Relaxed surfaces of GeSSnTe (R3m)

Miller indices refer to the conventional cell with roughly a = 4.1 Å, c = 20.8 Å. A slab's termination, or an adsorbate's site, needn't be the most stable one. Unless it was free, the lattice is the bulk crystal's, which may come from another functional.

A (10-14) slab (5 Ge, 5 S, 5 Sn and 5 Te atoms), relaxed in r2SCAN with the first 4 atoms held:
20
Lattice="4.1281 0 0 0 8.7674 0 0 0 26.6501" pbc="T T F"
Sn 0 4.714 13.141
Ge 0 0.061 13.315
S 2.064 6.449 13.437
Te 2.064 1.954 13.509
Sn 0 0.366 7.36
Te 2.064 6.301 7.5
S 2.064 1.997 7.579
Ge 0 4.429 7.63
S 0 4.183 10.044
Sn 2.064 2.408 10.231
Ge 2.064 6.59 10.281
Te 0 8.511 10.342
Te 0 4.155 16.362
Sn 2.064 6.852 16.373
S 0 8.63 16.507
Ge 2.064 2.202 16.567
S 2.064 1.985 18.986
Sn 0 0.296 19.123
Ge 0 4.465 19.157
Te 2.064 6.275 19.41

A (10-17) slab (7 Ge, 7 S, 7 Sn and 7 Te atoms), relaxed in r2SCAN with the first 12 atoms held:
28
Lattice="4.1281 0 0 -2.064 11.1234 0 0 0 29.7356" pbc="T T F"
Te 2.064 5.003 11.87
Ge 0 3.129 12.194
S 2.064 0.87 12.953
Sn 2.064 10.243 13.136
Te 0 7.684 14.235
Ge 2.064 5.81 14.559
S 0 3.551 15.318
Sn 2.064 1.8 15.501
Te 2.064 10.365 16.6
Ge 0 8.491 16.924
S 2.064 6.232 17.683
Sn 0 4.481 17.866
Te -0.002 10.783 7.234
Ge 2.062 8.992 7.721
S 0 6.452 8.466
Sn 2.064 4.827 8.73
Te -0.001 2.25 9.547
Ge 2.061 0.422 9.874
S 2.064 9.197 10.178
Sn 0 7.571 10.791
Te 2.063 1.973 19.019
Ge -0.001 0.102 19.52
S 0.001 8.932 19.802
Sn 2.064 7.148 20.156
Te 0 4.834 21.304
Ge 2.063 3.024 21.574
S -0.001 0.168 22.024
Sn -0.001 9.675 22.348

A (1 0 -1 10) slab (7 Ge, 7 S, 7 Sn and 7 Te atoms), relaxed in r2SCAN with the first 12 atoms held:
28
Lattice="4.1281 0 0 0 14.0055 0 0 0 26.2982" pbc="T T F"
S 0 8.904 10.897
Te 2.064 1.831 11.009
Sn 2.064 7.209 11.372
Ge 0 0.038 11.645
S 2.064 11.945 12.775
Te 0 4.873 12.888
Sn 0 10.251 13.251
Ge 2.064 3.08 13.523
S 0 0.982 14.653
Te 2.064 7.915 14.766
Sn 2.064 13.293 15.129
Ge 0 6.122 15.402
S 0 2.937 7.427
Te 2.064 9.815 7.467
Sn 2.064 1.372 7.857
Ge 0 8.222 8.372
S 2.064 5.89 9.135
Te 0 12.827 9.187
Sn 0 4.258 9.68
Ge 2.064 11.116 9.89
S 2.064 3.976 16.293
Te 0 10.935 16.481
Sn 0 2.297 16.929
Ge 2.064 9.149 17.209
S 0 6.729 18.094
Te 2.064 0.03 18.476
Sn 2.064 5.224 18.684
Ge 0 12.286 18.939
